Relaxed structures from a DFT study of these cases:
- As on Ga's site with added H near the interface of Al2O3 on As-terminated In0.5Ga0.5As(001)
- As on Ga's site near the interface of Al2O3 on As-terminated In0.5Ga0.5As(001)

They can include metastable forms and reference structures, such as a clean host or a free molecule. Learned potentials proposed many of the starting structures, and made any amorphous part.

A periodic cell (Al58As57Ga23H4In24O81, charge +1, net moment 1 μB), relaxed in r2SCAN:
247
Lattice="11.849 0 0 0 11.7451 0 -0.5169 -0.4714 31.2563" pbc="T T T"
As 0.941 0.727 0.236
As 7.947 2.054 0.227
As 4.131 4.663 0.183
As 8.164 7.702 0.26
As 10.658 4.828 0.384
H 5.218 5.711 0.372
As 0.674 6.499 0.445
As 9.616 9.69 0.619
As 4.021 9.934 0.64
In 11.808 2.764 1.561
Ga 8.553 0.005 1.734
In 5.758 2.953 1.673
In 5.987 8.61 1.692
Ga 2.642 11.66 1.742
Ga 2.595 5.663 1.844
Ga 9.051 5.925 1.876
In 11.693 8.594 1.862
As 4.163 1.382 3.093
As 10.104 1.394 3.097
As 7.422 4.424 3.102
As 4.134 7.2 3.093
As 1.421 4.118 3.301
As 1.436 10.108 3.258
As 7.341 10.197 3.264
As 10.172 7.29 3.524
Ga 8.722 2.838 4.59
In 5.743 5.754 4.642
In 11.642 11.642 4.64
Ga 2.868 2.788 4.724
Ga 2.84 8.65 4.673
In 5.699 11.665 4.675
In 11.745 5.65 4.794
Ga 8.723 8.771 4.808
As 1.486 1.276 6.12
As 7.36 1.382 6.082
As 7.311 7.238 6.139
As 4.164 10.13 6.124
As 4.24 4.243 6.162
As 10.063 4.227 6.176
As 1.49 7.19 6.168
As 10.119 10.209 6.205
Ga 8.709 -0.074 7.592
In 11.712 2.722 7.592
Ga 2.888 5.743 7.593
Ga 8.671 5.744 7.595
In 5.762 8.713 7.647
In 11.719 8.68 7.635
Ga 2.904 11.623 7.645
In 5.726 2.677 7.69
As 1.374 4.361 9.023
As 10.001 7.269 9.043
As 10.057 1.364 9.079
As 7.318 4.275 9.063
As 4.145 7.23 9.085
As 1.464 10.163 9.08
As 7.35 10.224 9.073
As 3.992 1.434 9.162
In 11.663 -0.127 10.497
In 5.688 -0.038 10.458
Ga 8.715 2.866 10.54
In 5.731 5.762 10.53
In 11.563 5.806 10.527
Ga 2.765 8.667 10.573
Ga 8.682 8.76 10.555
As 1.951 3.641 11.352
As 1.385 1.346 12.045
As 7.351 1.398 11.97
As 1.357 7.214 12.009
As 7.309 7.247 12.007
As 4.244 10.08 11.953
As 10.091 10.203 12.045
As 10.083 4.242 12.052
As 4.167 4.353 12.161
Ga 2.889 -0.175 13.318
Ga 8.661 5.737 13.408
Ga 8.744 0.009 13.464
In -0.187 8.693 13.525
In 5.836 2.8 13.573
Ga 2.673 5.786 13.565
In 5.768 8.675 13.595
In -0.205 2.792 13.652
As 4.138 1.277 14.816
As 1.431 10.305 14.818
As 9.968 7.17 14.882
As 7.42 10.3 14.892
As 4.013 7.213 14.987
As 7.301 4.457 15.052
As 10.076 1.358 15.169
As 1.374 4.285 15.151
Ga 8.788 8.815 16.326
Ga 2.842 8.934 16.323
In 5.638 -0.175 16.381
Ga 2.766 2.574 16.421
Ga 8.675 2.97 16.48
In 11.517 5.816 16.503
In -0.1 -0.19 16.623
In 5.506 5.758 16.593
As 0.757 8.009 17.512
As 6.592 8 17.525
H 8.42 0.365 17.736
As 2.117 0.621 17.784
As 7.307 1.396 17.771
As 4.558 3.54 17.757
As 10.646 9.5 17.935
As 4.691 9.647 17.901
As 9.979 4.515 18.244
H 1.085 7.727 18.964
Al 2.993 3.954 19.442
O 9.574 -0.251 19.742
O 1.389 4.66 19.753
O 6.863 5.89 19.824
Al -0.181 3.736 19.859
Al 6.907 7.835 19.919
O -0.018 1.948 19.969
Al 8.619 5.702 19.971
Al 1.565 1.052 20.09
Al 7.446 1.743 20.198
O 6.924 9.601 20.21
O 4.477 0.35 20.324
O 8.764 7.475 20.401
Al 10.383 1.038 20.493
O 9.12 2.327 20.515
Al 8.304 10.664 20.528
O 3.803 5.157 20.57
Al 5.586 10.805 20.593
O 2.728 2.505 20.673
O 6.076 2.797 20.706
Al 4.483 1.959 20.773
O 7.09 0.163 20.936
Al 5.459 5.737 20.878
Al 2.11 5.837 21.048
O 5.437 7.503 21.091
O 1.144 -0.131 21.286
O 2.613 7.512 21.421
O 11.129 3.858 21.585
O 8.725 4.948 21.598
O 0.366 6.386 21.608
Al 9.839 8.236 21.657
O -0.314 8.887 21.854
O 9.12 9.861 21.88
Al 9.323 3.314 22.008
Al 4.126 8.305 22.015
O 4.708 10.023 22.006
O 10.488 0.722 22.273
O 6.227 5.122 22.409
Al 1.064 7.839 22.414
Al 0.653 10.391 22.374
O 4.404 2.641 22.508
Al 6.167 3.323 22.46
O 1.964 4.751 22.504
O 7.78 2.536 22.633
Al 0.164 4.98 22.627
Al 2.693 3.181 22.715
Al 7.916 5.892 22.915
O 9.285 7.149 22.984
O 1.917 9.379 23.06
Al 9.737 10.842 23.212
Al 11.398 1.825 23.335
O 1.229 2.396 23.301
Al 4.781 10.957 23.567
O 5.88 0.724 23.744
O 10.085 2.98 23.667
O 4.09 7.7 23.723
O 11.411 10.729 23.821
O 8.462 0.004 23.999
Al 7.463 1.46 24.001
O 3.521 0.491 24.112
O 1.222 7.27 24.117
O 7.088 7.052 24.221
O 6.109 3.13 24.312
O 11.429 5.148 24.317
Al 4.622 1.921 24.419
O 8.304 4.841 24.376
O 6.123 9.982 24.358
O 9.057 9.424 24.532
O 3.21 3.28 24.608
Al 8.809 7.703 24.617
Al 2.571 8.54 24.582
Al 5.393 7.169 24.774
Al 9.943 4.274 24.889
O 3.756 9.945 24.857
Al 7.705 10.427 24.945
O -0.053 1.397 25.026
Al 6.675 4.607 25.099
Al 1.519 2.381 25.195
O 5.116 5.463 25.262
Al 0.821 6.019 25.334
Al -0.132 -0.299 25.4
Al 3.009 -0.318 25.666
O 7.897 1.64 25.795
Al 3.606 4.593 25.792
O 2.492 5.887 25.946
O 9.567 6.944 25.954
Al 5.311 9.829 25.98
O 1.346 10.72 25.956
O 0.982 3.697 26.217
O 2.443 1.286 26.273
O 4.932 1.941 26.251
O 5.328 8.069 26.312
O 9.856 3.432 26.437
O 2.233 8.418 26.358
O 10.311 0.002 26.48
Al 9.53 1.638 26.58
O 7.098 10.245 26.586
Al 6.551 2.3 26.743
O 6.817 4.063 26.744
O 0.302 6.657 26.929
O 4.406 11.088 26.879
Al 10.593 7.516 27.226
O 11.149 9.211 27.276
O 3.512 3.827 27.437
Al 1.134 9.531 27.364
Al 3.5 2.009 27.516
Al 2.156 6.943 27.482
Al 1.104 3.634 27.96
Al 5.218 7.583 28.036
Al 10.611 10.786 27.984
Al 7.673 10 28.25
Al 9.691 3.679 28.281
Al 6.758 4.805 28.339
O 3.842 6.499 28.261
O 9.377 1.903 28.356
O 6.889 1.992 28.413
O 6.595 6.542 28.418
O 8.373 8.444 28.376
O 0.445 11.097 28.398
O 1.84 2.106 28.603
Al 4.746 11.205 28.637
O 11.351 4.083 28.661
O 1.694 5.262 28.689
O 1.766 8.402 28.711
O 9.038 11.086 28.718
O 8.465 4.878 28.755
O 10.324 6.736 28.818
O 4.699 9.113 28.784
O 4.437 1.311 28.898
Al 3.625 4.852 28.96
O 6.532 11.15 29.011
Al 8.431 6.827 29.062
Al 8.001 0.786 29.188
O 5.422 4.065 29.209
O 2.957 11.001 29.163
Al 1.543 0.441 29.338
Al -0.083 5.721 29.29
Al 3.067 9.245 29.56
Al 5.664 2.323 29.687
H 9.517 9.396 30.441

A periodic cell (Al58As57Ga23H4In24O81, charge +1, net moment 1 μB), relaxed in r2SCAN:
247
Lattice="11.849 0 0 0 11.7451 0 -0.5169 -0.4714 31.2563" pbc="T T T"
As 0.928 0.728 0.218
As 7.949 2.067 0.246
As 4.132 4.699 0.2
As 8.116 7.732 0.255
As 10.637 4.822 0.4
H 5.236 5.725 0.407
As 0.66 6.486 0.488
As 3.468 9.344 0.633
As 9.597 9.693 0.636
In 5.794 8.71 1.542
In 11.798 2.744 1.552
Ga 2.648 11.459 1.594
Ga 8.516 -0.004 1.735
In 5.719 2.935 1.669
Ga 2.614 5.7 1.891
Ga 9.001 5.932 1.857
In 11.69 8.599 1.868
As 4.104 1.298 3.004
As 10.079 1.376 3.102
As 7.38 4.408 3.107
As 4.181 7.175 3.166
As 7.25 10.163 3.204
As 1.409 4.103 3.293
As 1.392 10.119 3.294
As 10.134 7.282 3.509
Ga 8.684 2.823 4.558
In 11.578 11.603 4.647
In 5.652 11.656 4.624
Ga 2.846 2.713 4.657
In 5.71 5.71 4.68
Ga 2.806 8.618 4.65
In 11.713 5.635 4.761
Ga 8.647 8.744 4.757
As 1.417 1.279 6.109
As 7.32 1.35 6.068
As 10.012 4.225 6.147
As 4.13 10.126 6.121
As 4.164 4.189 6.158
As 1.448 7.172 6.159
As 7.281 7.218 6.154
As 10.034 10.173 6.196
Ga 8.661 -0.097 7.585
In 11.645 2.738 7.559
In 5.778 2.777 7.626
Ga 2.815 5.707 7.577
Ga 8.665 5.747 7.589
In 11.657 8.644 7.599
In 5.716 8.691 7.636
Ga 2.728 11.533 7.574
As 4.187 1.206 9.041
As 1.337 4.305 9.029
As 10.043 1.326 9.061
As 7.325 4.287 9.097
As 4.126 7.17 9.069
As 10.031 7.201 9.072
As 1.403 10.106 9.091
As 7.331 10.175 9.073
In 11.644 -0.144 10.509
As 2.802 2.818 10.527
Ga 8.716 2.818 10.514
Ga 2.763 8.61 10.538
Ga 8.694 8.713 10.542
In 5.714 5.749 10.566
In 11.584 5.729 10.571
In 5.785 11.579 10.633
As 1.376 1.376 12.012
As 7.371 1.412 12.019
As 10.055 4.208 12.047
As 1.353 7.176 12.003
As 7.309 7.235 12.011
As 4.184 10.03 11.986
As 10.077 10.175 12.039
As 4.153 4.296 12.151
Ga 2.841 -0.171 13.314
Ga 8.654 5.721 13.413
Ga 8.765 -0.012 13.484
Ga 2.625 5.713 13.531
In -0.197 8.665 13.509
In -0.187 2.842 13.629
In 5.834 2.821 13.607
In 5.761 8.645 13.611
As 4.144 1.251 14.801
As 1.414 10.275 14.798
As 4.005 7.136 14.939
As 9.968 7.15 14.873
As 7.415 10.288 14.891
As 10.124 1.35 15.143
As 7.327 4.441 15.073
As 1.381 4.265 15.166
Ga 8.777 8.791 16.315
Ga 2.849 8.895 16.267
In 5.637 -0.19 16.392
Ga 2.785 2.526 16.424
Ga 8.707 2.947 16.488
In 11.513 5.807 16.506
In -0.095 -0.217 16.619
In 5.508 5.736 16.587
As 0.757 8 17.492
As 6.583 7.985 17.507
H 8.432 0.34 17.742
As 4.567 3.531 17.739
As 2.123 0.576 17.774
As 7.326 1.379 17.781
As 10.636 9.48 17.919
As 4.663 9.609 17.86
As 9.99 4.517 18.251
H 1.093 7.726 18.944
Al 3.019 3.967 19.435
O 9.623 -0.224 19.735
O 1.416 4.683 19.743
O 6.882 5.914 19.816
Al -0.153 3.765 19.865
Al 6.925 7.865 19.906
O 0.008 1.98 19.953
Al 8.635 5.727 19.974
Al 1.583 1.074 20.07
Al 7.472 1.767 20.219
O 6.952 9.641 20.173
O 4.546 0.365 20.305
O 8.781 7.502 20.393
Al 10.416 1.07 20.498
O 9.146 2.355 20.518
Al 8.352 10.686 20.512
O 2.761 2.501 20.595
O 3.83 5.18 20.55
Al 5.654 10.846 20.647
O 6.09 2.81 20.709
Al 4.496 1.97 20.776
Al 5.481 5.769 20.873
O 7.152 0.184 20.969
Al 2.139 5.859 21.035
O 5.462 7.538 21.079
O 1.156 -0.101 21.273
O 2.645 7.536 21.4
O 11.156 3.885 21.589
O 8.746 4.976 21.601
O 0.394 6.409 21.591
Al 9.861 8.258 21.654
O -0.291 8.912 21.834
O 9.143 9.883 21.873
Al 9.345 3.343 22.016
Al 4.15 8.337 22.009
O 4.751 10.053 22.019
O 10.513 0.761 22.275
O 6.243 5.15 22.4
Al 1.093 7.871 22.384
Al 0.669 10.421 22.363
O 4.403 2.676 22.498
Al 6.177 3.35 22.461
O 1.995 4.786 22.499
O 7.797 2.568 22.632
Al 0.191 5.013 22.628
Al 2.724 3.238 22.8
Al 7.93 5.918 22.921
O 9.303 7.176 22.982
O 1.951 9.413 23.026
Al 9.748 10.86 23.216
Al 11.419 1.862 23.342
O 1.249 2.44 23.321
Al 4.805 10.99 23.584
O 5.9 0.762 23.734
O 10.106 3.018 23.675
O 4.115 7.729 23.712
O 11.425 10.743 23.812
O 8.485 0.036 24.004
Al 7.485 1.492 24.005
O 3.545 0.526 24.121
O 1.242 7.313 24.084
O 7.104 7.085 24.214
O 6.119 3.165 24.307
O -0.395 5.184 24.317
Al 4.649 1.948 24.441
O 8.316 4.869 24.383
O 6.149 10.026 24.372
O 9.074 9.454 24.524
O 3.237 3.313 24.63
Al 8.825 7.731 24.617
Al 2.595 8.579 24.559
Al 5.41 7.199 24.778
O 3.781 9.977 24.849
Al 9.964 4.313 24.903
O -0.035 1.407 25.021
Al 7.733 10.462 24.962
Al 6.689 4.631 25.112
Al 1.522 2.391 25.227
O 5.132 5.494 25.268
Al 0.828 6.097 25.319
Al -0.125 -0.286 25.398
Al 3.03 -0.293 25.673
O 7.909 1.671 25.802
Al 3.621 4.629 25.817
O 2.486 5.905 25.937
O 1.366 10.742 25.931
O 9.586 6.97 25.95
Al 5.336 9.857 25.992
O 0.984 3.688 26.249
O 2.467 1.305 26.288
O 4.955 1.969 26.262
O 5.345 8.099 26.313
O 2.25 8.44 26.318
O 9.868 3.463 26.447
O 10.322 0.032 26.48
Al 9.543 1.669 26.592
O 7.127 10.264 26.597
Al 6.57 2.325 26.768
O 6.827 4.089 26.756
O 0.31 6.708 26.91
O 4.426 11.114 26.881
Al 10.597 7.55 27.24
O 11.158 9.248 27.261
Al 1.151 9.554 27.338
Al 3.513 2.037 27.538
O 3.53 3.857 27.452
Al 2.162 6.984 27.473
Al 1.111 3.655 27.986
Al 5.223 7.62 28.045
Al 10.637 10.82 27.99
O 3.851 6.526 28.245
Al 9.703 3.706 28.3
Al 7.704 10.017 28.261
O 9.392 1.929 28.366
O 6.913 2.022 28.434
Al 6.768 4.843 28.351
O 6.604 6.579 28.421
O 8.418 8.462 28.368
O 0.479 11.127 28.371
O 1.865 2.132 28.623
Al 4.764 11.217 28.647
O 11.362 4.105 28.689
O 1.698 5.293 28.701
O 1.785 8.442 28.659
O 9.064 11.11 28.728
O 8.476 4.91 28.761
O 10.352 6.758 28.832
O 4.717 9.156 28.784
O 4.466 1.337 28.901
Al 3.631 4.891 28.974
O 6.56 11.171 29.015
Al 8.451 6.854 29.088
Al 8.016 0.803 29.206
O 5.436 4.098 29.224
O 2.988 11.037 29.189
Al 1.564 0.457 29.346
Al -0.069 5.74 29.331
Al 3.071 9.272 29.581
Al 5.679 2.353 29.702
H 9.502 9.427 30.464

A periodic cell (Al58As57Ga23H4In24O81, charge +2), relaxed in HSE06:
247
Lattice="11.849 0 0 0 11.7451 0 -0.5169 -0.4714 31.2563" pbc="T T T"
As 0.917 0.716 0.234
As 4.165 4.736 0.222
As 7.96 2.072 0.252
As 8.117 7.74 0.282
As 10.65 4.832 0.407
H 5.265 5.767 0.417
As 0.659 6.493 0.487
As 3.457 9.325 0.645
As 9.593 9.69 0.657
In 11.806 2.75 1.548
In 5.798 8.73 1.535
Ga 2.656 11.458 1.592
Ga 8.515 0.003 1.737
In 5.726 2.948 1.659
Ga 2.623 5.733 1.888
Ga 9.012 5.935 1.867
In 11.698 8.604 1.86
As 4.117 1.307 2.995
As 10.081 1.387 3.107
As 7.39 4.405 3.113
As 4.188 7.209 3.182
As 7.244 10.174 3.208
As 1.415 4.12 3.279
As 1.393 10.118 3.3
As 10.15 7.293 3.511
Ga 2.851 2.721 4.633
Ga 8.691 2.827 4.574
In 11.572 11.601 4.631
In 5.651 11.669 4.617
In 11.725 5.642 4.746
In 5.727 5.731 4.659
Ga 2.804 8.636 4.68
Ga 8.651 8.755 4.747
As 1.408 1.292 6.088
As 7.305 1.353 6.086
As 4.181 4.202 6.13
As 10.042 4.24 6.159
As 1.446 7.159 6.183
As 7.286 7.23 6.151
As 4.13 10.176 6.153
As 10.039 10.18 6.195
Ga 8.658 -0.097 7.583
In 11.65 2.72 7.556
In 5.789 2.83 7.615
Ga 2.866 5.71 7.57
Ga 8.684 5.765 7.579
In 11.655 8.65 7.59
In 5.724 8.709 7.618
Ga 2.684 11.57 7.588
As 4.145 1.314 9.098
As 10.045 1.327 9.058
As 1.4 4.256 9.063
As 7.348 4.301 9.088
As 4.142 7.191 9.06
As 10.049 7.203 9.074
As 1.393 10.109 9.093
As 7.314 10.192 9.074
In 11.622 -0.159 10.497
As 2.771 2.804 10.539
Ga 8.721 2.819 10.509
In 5.73 5.76 10.525
Ga 2.765 8.616 10.531
Ga 8.683 8.712 10.54
In 11.593 5.721 10.583
In 5.78 -0.144 10.651
As 1.372 1.377 11.993
As 7.379 1.413 12.017
As 10.057 4.207 12.041
As 1.347 7.183 11.991
As 7.298 7.226 12.011
As 4.194 10.028 11.974
As 10.069 10.171 12.041
As 4.124 4.25 12.051
Ga 2.862 -0.177 13.308
Ga 8.646 5.71 13.411
Ga 8.76 -0.018 13.493
Ga 2.592 5.691 13.503
In -0.214 8.654 13.504
In 5.823 2.794 13.593
In -0.206 2.854 13.638
In 5.764 8.646 13.607
As 4.138 1.251 14.804
As 1.394 10.278 14.76
As 4.014 7.109 14.888
As 9.959 7.141 14.867
As 7.396 10.288 14.894
As 10.116 1.347 15.141
As 7.301 4.433 15.053
As 1.366 4.264 15.161
Ga 2.84 8.884 16.21
Ga 8.762 8.783 16.304
In 5.628 -0.186 16.404
Ga 2.772 2.527 16.428
Ga 8.688 2.947 16.499
In 11.498 5.807 16.509
In -0.095 -0.22 16.599
In 5.489 5.734 16.576
As 0.742 8.01 17.444
As 6.563 7.978 17.494
H 8.432 0.337 17.749
As 2.125 0.544 17.746
As 4.569 3.536 17.717
As 7.318 1.37 17.796
As 4.643 9.584 17.812
As 10.633 9.484 17.882
As 9.991 4.508 18.251
H 1.102 7.751 18.89
Al 3.028 3.952 19.439
O 9.625 -0.23 19.735
O 1.424 4.667 19.75
O 6.878 5.921 19.818
O 0.007 1.965 19.94
Al -0.143 3.749 19.876
Al 6.915 7.863 19.906
Al 1.576 1.048 20.05
Al 8.629 5.73 19.983
O 6.947 9.642 20.168
O 4.564 0.334 20.312
Al 7.468 1.758 20.25
O 8.778 7.503 20.39
Al 10.416 1.062 20.505
O 9.144 2.35 20.52
O 2.775 2.459 20.53
Al 8.358 10.679 20.51
O 3.834 5.168 20.55
O 6.068 2.782 20.722
Al 5.675 10.841 20.698
Al 4.482 1.933 20.798
Al 5.478 5.767 20.877
O 7.166 0.171 20.992
Al 2.146 5.841 21.045
O 5.457 7.535 21.083
O 1.137 -0.125 21.253
O 2.647 7.52 21.41
O 11.162 3.87 21.595
O 8.746 4.97 21.602
O 0.405 6.387 21.599
Al 9.847 8.25 21.665
O -0.3 8.887 21.84
O 9.145 9.879 21.872
Al 9.344 3.335 22.019
Al 4.146 8.328 22.024
O 4.756 10.042 22.045
O 10.515 0.762 22.279
O 6.241 5.136 22.397
Al 1.092 7.855 22.387
Al 0.654 10.405 22.355
O 4.378 2.663 22.506
Al 6.163 3.337 22.467
O 2.002 4.774 22.51
O 7.788 2.559 22.628
Al 0.199 4.996 22.639
Al 2.73 3.249 22.872
Al 7.924 5.899 22.928
O 9.273 7.171 22.984
O 1.94 9.402 23.023
Al 9.735 10.845 23.228
Al 11.42 1.859 23.344
O 1.251 2.442 23.345
Al 4.796 10.981 23.61
O 5.895 0.759 23.739
O 10.105 3.014 23.674
O 4.109 7.726 23.725
O 11.415 10.733 23.81
O 8.477 0.028 24.015
Al 7.48 1.486 24.007
O 3.549 0.516 24.146
O 1.24 7.305 24.089
O 7.089 7.053 24.238
O 6.112 3.16 24.311
O -0.391 5.173 24.329
O 8.316 4.856 24.387
O 6.136 10.025 24.396
Al 4.651 1.934 24.464
O 9.05 9.444 24.518
Al 8.807 7.721 24.623
Al 2.582 8.574 24.562
O 3.241 3.306 24.66
Al 5.395 7.188 24.795
Al 9.964 4.301 24.904
O 3.768 9.967 24.864
O -0.037 1.393 25.018
Al 7.721 10.459 24.974
Al 6.68 4.635 25.111
Al 1.512 2.371 25.251
O 5.115 5.484 25.278
Al 0.818 6.107 25.331
Al -0.131 -0.297 25.397
Al 3.026 -0.304 25.691
O 7.905 1.67 25.801
Al 3.61 4.624 25.844
O 1.356 10.738 25.942
O 2.47 5.895 25.954
O 9.585 6.984 25.954
Al 5.328 9.845 26.011
O 2.466 1.293 26.305
O 4.954 1.965 26.276
O 0.986 3.664 26.273
O 5.336 8.088 26.329
O 2.226 8.431 26.317
O 9.865 3.455 26.448
O 10.325 0.034 26.487
Al 9.536 1.664 26.597
O 7.122 10.251 26.609
Al 6.57 2.331 26.765
O 6.82 4.095 26.757
O 0.302 6.701 26.931
O 4.419 11.101 26.896
Al 10.589 7.55 27.25
O 11.151 9.246 27.274
Al 1.14 9.547 27.345
O 3.526 3.848 27.472
Al 2.158 6.985 27.478
Al 3.51 2.029 27.552
Al 1.112 3.641 28.005
Al 10.638 10.821 27.995
Al 5.216 7.611 28.061
Al 9.698 3.704 28.297
O 3.841 6.52 28.255
Al 7.701 10.014 28.27
O 9.386 1.927 28.367
O 6.914 2.02 28.429
Al 6.762 4.837 28.357
O 6.596 6.572 28.445
O 8.406 8.459 28.396
O 0.478 11.116 28.387
O 1.867 2.119 28.643
O 11.356 4.097 28.694
O 1.695 5.273 28.723
O 1.79 8.443 28.66
O 9.063 11.109 28.73
Al 4.764 11.212 28.657
O 8.47 4.904 28.767
O 10.34 6.752 28.837
O 4.718 9.148 28.8
O 4.467 1.329 28.912
Al 3.62 4.888 28.985
O 6.561 11.171 29.024
Al 8.442 6.85 29.097
Al 8.012 0.8 29.199
O 5.435 4.088 29.234
O 2.994 11.033 29.213
Al -0.077 5.734 29.322
Al 1.565 0.445 29.358
Al 3.072 9.268 29.588
Al 5.685 2.346 29.691
H 9.475 9.435 30.481

A periodic cell (Al58As57Ga23H4In24O81, charge +1, net moment 1 μB), relaxed in HSE06:
247
Lattice="11.849 0 0 0 11.7451 0 -0.5169 -0.4714 31.2563" pbc="T T T"
As 0.924 0.725 0.221
As 7.954 2.07 0.246
As 4.147 4.705 0.2
As 8.114 7.734 0.27
As 10.64 4.816 0.395
H 5.247 5.735 0.408
As 0.65 6.48 0.484
As 3.458 9.328 0.639
As 9.591 9.683 0.647
In 5.791 8.715 1.539
In 11.8 2.744 1.551
Ga 2.651 11.459 1.591
Ga 8.515 -0.006 1.736
In 5.713 2.932 1.663
Ga 2.614 5.705 1.879
Ga 9.001 5.923 1.856
In 11.689 8.594 1.863
As 4.109 1.297 3.004
As 10.082 1.375 3.099
As 7.374 4.4 3.102
As 4.184 7.177 3.16
As 7.243 10.163 3.201
As 1.405 4.109 3.285
As 1.387 10.117 3.286
As 10.139 7.278 3.504
Ga 8.683 2.82 4.558
Ga 2.802 8.618 4.647
In 11.578 11.6 4.642
In 5.651 11.654 4.625
Ga 2.842 2.714 4.653
In 5.709 5.71 4.673
In 11.713 5.635 4.76
Ga 8.646 8.742 4.752
As 1.409 1.28 6.107
As 7.314 1.349 6.069
As 10.016 4.226 6.146
As 4.129 10.128 6.121
As 4.166 4.192 6.153
As 1.442 7.172 6.16
As 7.275 7.216 6.151
As 10.038 10.172 6.192
Ga 8.66 -0.099 7.585
In 11.643 2.739 7.56
In 5.775 2.779 7.623
Ga 2.814 5.706 7.579
Ga 8.665 5.747 7.589
In 11.655 8.645 7.598
In 5.714 8.69 7.631
Ga 2.725 11.537 7.576
As 4.185 1.216 9.049
As 1.334 4.301 9.038
As 10.045 1.327 9.062
As 7.318 4.287 9.096
As 4.128 7.173 9.07
As 10.034 7.203 9.073
As 1.395 10.108 9.092
As 7.325 10.172 9.072
In 11.642 -0.141 10.512
As 2.799 2.822 10.527
Ga 8.712 2.818 10.516
Ga 2.761 8.613 10.54
Ga 8.691 8.713 10.545
In 5.71 5.748 10.565
In 11.583 5.732 10.573
In 5.784 11.58 10.63
As 1.374 1.386 12.009
As 7.363 1.41 12.022
As 10.055 4.212 12.048
As 1.347 7.179 12.007
As 7.299 7.235 12.013
As 4.187 10.035 11.987
As 10.078 10.178 12.042
As 4.147 4.29 12.143
Ga 2.843 -0.162 13.314
Ga 8.646 5.721 13.416
Ga 8.762 -0.012 13.489
Ga 2.623 5.715 13.535
In -0.2 8.669 13.513
In -0.191 2.847 13.628
In 5.827 2.82 13.606
In 5.756 8.647 13.611
As 4.142 1.258 14.811
As 1.413 10.278 14.798
As 4.008 7.141 14.944
As 9.967 7.153 14.874
As 7.401 10.288 14.896
As 10.125 1.355 15.145
As 7.315 4.44 15.075
As 1.369 4.27 15.169
Ga 8.773 8.794 16.312
Ga 2.846 8.901 16.272
In 5.633 -0.183 16.396
Ga 2.774 2.536 16.43
Ga 8.706 2.953 16.494
In 11.507 5.815 16.509
In -0.088 -0.209 16.609
In 5.501 5.737 16.591
As 0.739 8.014 17.48
As 6.571 7.987 17.51
H 8.437 0.341 17.743
As 4.571 3.527 17.745
As 2.129 0.569 17.776
As 7.327 1.377 17.782
As 10.636 9.495 17.902
As 4.672 9.612 17.86
As 9.996 4.515 18.257
H 1.073 7.734 18.93
Al 3.024 3.956 19.452
O 9.611 -0.223 19.743
O 1.422 4.669 19.757
O 6.884 5.916 19.827
Al -0.148 3.754 19.877
Al 6.921 7.859 19.912
O 0.006 1.969 19.96
Al 8.636 5.727 19.985
Al 1.577 1.057 20.078
Al 7.473 1.756 20.223
O 6.949 9.634 20.185
O 4.539 0.351 20.316
O 8.781 7.5 20.398
Al 10.411 1.064 20.508
O 9.143 2.351 20.524
Al 8.345 10.684 20.518
O 2.764 2.489 20.619
O 3.834 5.171 20.562
O 6.089 2.794 20.717
Al 5.648 10.835 20.653
Al 4.5 1.954 20.787
Al 5.483 5.763 20.882
O 7.142 0.175 20.967
Al 2.145 5.846 21.05
O 5.46 7.529 21.089
O 1.135 -0.12 21.273
O 2.645 7.525 21.41
O 11.159 3.874 21.598
O 8.75 4.97 21.607
O 0.405 6.39 21.604
Al 9.845 8.256 21.667
O -0.302 8.89 21.847
O 9.144 9.885 21.877
Al 9.346 3.335 22.022
Al 4.148 8.329 22.019
O 4.747 10.045 22.028
O 10.509 0.757 22.283
O 6.248 5.136 22.404
Al 1.091 7.857 22.39
Al 0.651 10.405 22.366
O 4.41 2.661 22.507
Al 6.181 3.336 22.467
O 2.003 4.771 22.508
O 7.799 2.558 22.64
Al 0.203 4.994 22.64
Al 2.728 3.219 22.79
Al 7.93 5.901 22.929
O 9.275 7.175 22.987
O 1.936 9.402 23.029
Al 9.737 10.854 23.229
Al 11.423 1.856 23.339
O 1.251 2.436 23.318
Al 4.8 10.982 23.594
O 5.899 0.754 23.749
O 10.11 3.011 23.676
O 4.11 7.727 23.721
O 11.413 10.735 23.818
O 8.476 0.03 24.018
Al 7.48 1.49 24.016
O 3.549 0.517 24.128
O 1.243 7.301 24.089
O 7.092 7.051 24.241
O 6.125 3.157 24.314
O -0.392 5.175 24.326
Al 4.648 1.94 24.448
O 8.323 4.858 24.388
O 6.135 10.016 24.381
O 9.049 9.446 24.52
O 3.235 3.301 24.628
Al 8.808 7.724 24.625
Al 2.585 8.573 24.561
Al 5.395 7.185 24.79
Al 9.968 4.297 24.904
O 3.77 9.97 24.855
O -0.019 1.399 25.01
Al 7.716 10.457 24.964
Al 6.684 4.638 25.106
Al 1.532 2.384 25.221
O 5.115 5.48 25.266
Al 0.825 6.096 25.328
Al -0.122 -0.286 25.399
Al 3.029 -0.298 25.678
O 7.906 1.67 25.808
Al 3.605 4.616 25.819
O 2.481 5.901 25.946
O 1.362 10.74 25.938
O 9.585 6.986 25.955
Al 5.325 9.845 25.999
O 0.997 3.678 26.248
O 2.47 1.299 26.288
O 4.952 1.973 26.266
O 5.333 8.088 26.321
O 2.232 8.434 26.315
O 9.868 3.455 26.45
O 10.334 0.046 26.487
Al 9.532 1.668 26.605
O 7.117 10.25 26.599
Al 6.565 2.337 26.762
O 6.822 4.099 26.753
O 0.307 6.705 26.92
O 4.421 11.107 26.883
Al 10.595 7.552 27.245
O 11.154 9.249 27.269
Al 1.145 9.551 27.341
Al 3.51 2.033 27.539
O 3.522 3.852 27.456
Al 2.161 6.985 27.474
Al 1.119 3.65 27.983
Al 10.639 10.824 27.991
Al 5.217 7.614 28.054
Al 9.701 3.707 28.305
O 3.844 6.524 28.252
Al 7.7 10.017 28.261
O 9.385 1.933 28.373
O 6.91 2.024 28.426
Al 6.765 4.843 28.351
O 6.598 6.578 28.433
O 8.407 8.464 28.387
O 0.48 11.12 28.378
O 1.866 2.124 28.623
Al 4.763 11.216 28.645
O 11.364 4.101 28.679
O 1.697 5.283 28.706
O 1.792 8.445 28.655
O 9.06 11.114 28.717
O 8.472 4.911 28.759
O 10.345 6.755 28.831
O 4.718 9.153 28.789
O 4.465 1.334 28.9
Al 3.624 4.887 28.974
O 6.558 11.173 29.012
Al 8.445 6.856 29.094
Al 8.007 0.803 29.201
O 5.435 4.094 29.221
O 2.994 11.035 29.198
Al 1.566 0.451 29.349
Al -0.073 5.734 29.321
Al 3.073 9.272 29.584
Al 5.679 2.351 29.692
H 9.479 9.426 30.472
